Relaxed structures from a DFT study of Si2 adsorbed on Al/Co-terminated CoAl(110)

They can include metastable forms and reference structures, such as a clean host or a free molecule. Learned potentials proposed many of the starting structures, and made any amorphous part.

A slab (Al32Co32Si2), relaxed in rev-vdW-DF2 with the first 32 atoms held:
66
Lattice="9.8332 0 0 -3.2777 9.2708 0 0 0 20" pbc="T T F"
Al 0 0 6
Co 2.458 0 6
Al 4.917 0 6
Co 7.375 0 6
Co -0.819 2.318 6
Al 1.639 2.318 6
Co 4.097 2.318 6
Al 6.555 2.318 6
Al -1.639 4.635 6
Co 0.819 4.635 6
Al 3.278 4.635 6
Co 5.736 4.635 6
Co -2.458 6.953 6
Al 0 6.953 6
Co 2.458 6.953 6
Al 4.917 6.953 6
Co 0.819 1.159 8.007
Al 3.278 1.159 8.007
Co 5.736 1.159 8.007
Al 8.194 1.159 8.007
Al 0 3.477 8.007
Co 2.458 3.477 8.007
Al 4.917 3.477 8.007
Co 7.375 3.477 8.007
Co -0.819 5.794 8.007
Al 1.639 5.794 8.007
Co 4.097 5.794 8.007
Al 6.555 5.794 8.007
Al -1.639 8.112 8.007
Co 0.819 8.112 8.007
Al 3.278 8.112 8.007
Co 5.736 8.112 8.007
Co 7.363 0.01 10.014
Al 1.647 2.307 10.005
Co 4.111 2.31 10.014
Al 6.543 2.3 10.004
Co 9 2.327 9.987
Co 0.806 4.643 10.014
Al 3.27 4.647 10.005
Co 5.75 4.626 9.987
Al -1.626 4.654 10.004
Co -2.447 6.943 10.014
Co 2.444 6.963 10.005
Al 4.903 6.957 10.005
Al -3.264 9.267 10.005
Co -0.805 9.261 10.005
Al 4.917 0 10.054
Al 0 6.953 10.054
Co 0.856 1.133 11.93
Co 2.458 3.476 11.916
Co 7.375 3.476 11.935
Co 4.061 5.82 11.929
Co 5.736 8.112 11.916
Co 0.82 8.112 11.989
Al 8.28 1.121 12.08
Co 5.798 1.246 12.087
Al 0.064 3.408 12.08
Al 4.853 3.545 12.08
Co -0.881 5.707 12.087
Al 6.47 5.832 12.08
Al 3.294 1.167 12.156
Al 1.622 5.787 12.156
Al -1.64 8.094 12.156
Al 3.28 8.13 12.156
Si 6.65 2.452 13.826
Si 8.1 4.501 13.826

A slab (Al32Co32Si2), relaxed in rev-vdW-DF2 with the first 32 atoms held:
66
Lattice="9.8332 0 0 -3.2777 9.2708 0 0 0 20" pbc="T T F"
Al 0 0 6
Co 2.458 0 6
Al 4.917 0 6
Co 7.375 0 6
Co -0.819 2.318 6
Al 1.639 2.318 6
Co 4.097 2.318 6
Al 6.555 2.318 6
Al -1.639 4.635 6
Co 0.819 4.635 6
Al 3.278 4.635 6
Co 5.736 4.635 6
Co -2.458 6.953 6
Al 0 6.953 6
Co 2.458 6.953 6
Al 4.917 6.953 6
Co 0.819 1.159 8.007
Al 3.278 1.159 8.007
Co 5.736 1.159 8.007
Al 8.194 1.159 8.007
Al 0 3.477 8.007
Co 2.458 3.477 8.007
Al 4.917 3.477 8.007
Co 7.375 3.477 8.007
Co -0.819 5.794 8.007
Al 1.639 5.794 8.007
Co 4.097 5.794 8.007
Al 6.555 5.794 8.007
Al -1.639 8.112 8.007
Co 0.819 8.112 8.007
Al 3.278 8.112 8.007
Co 5.736 8.112 8.007
Co 2.439 0.014 10.016
Al 4.905 -0.001 10.01
Co -0.806 2.324 9.996
Al 1.652 2.327 10.021
Co 4.097 2.32 10.006
Al 6.543 2.326 10.028
Al -1.635 4.634 10.037
Co 0.828 4.644 9.992
Al 3.288 4.641 10.018
Co 5.757 4.628 10.015
Al 4.921 6.938 10.021
Al 0.007 6.96 10.013
Co 2.465 6.953 9.992
Co 7.371 6.954 10.018
Co 4.086 9.234 9.962
Al -3.273 9.259 10.028
Co 5.676 1.13 11.947
Al 8.081 1.089 11.873
Co 2.5 3.486 11.946
Co -0.8 5.826 11.938
Co 4.128 5.786 11.949
Co 0.828 8.126 11.941
Co 0.766 1.182 12.042
Co 5.748 8.1 12.038
Co 7.445 3.428 12.081
Al 0.088 3.543 12.074
Al 4.943 3.471 12.144
Al 1.67 5.819 12.137
Al 6.578 5.774 12.144
Al -1.6 8.111 12.132
Al 3.251 1.155 12.167
Al 3.27 8.086 12.16
Si 9.527 0.183 13.778
Si 8.464 2.475 13.905
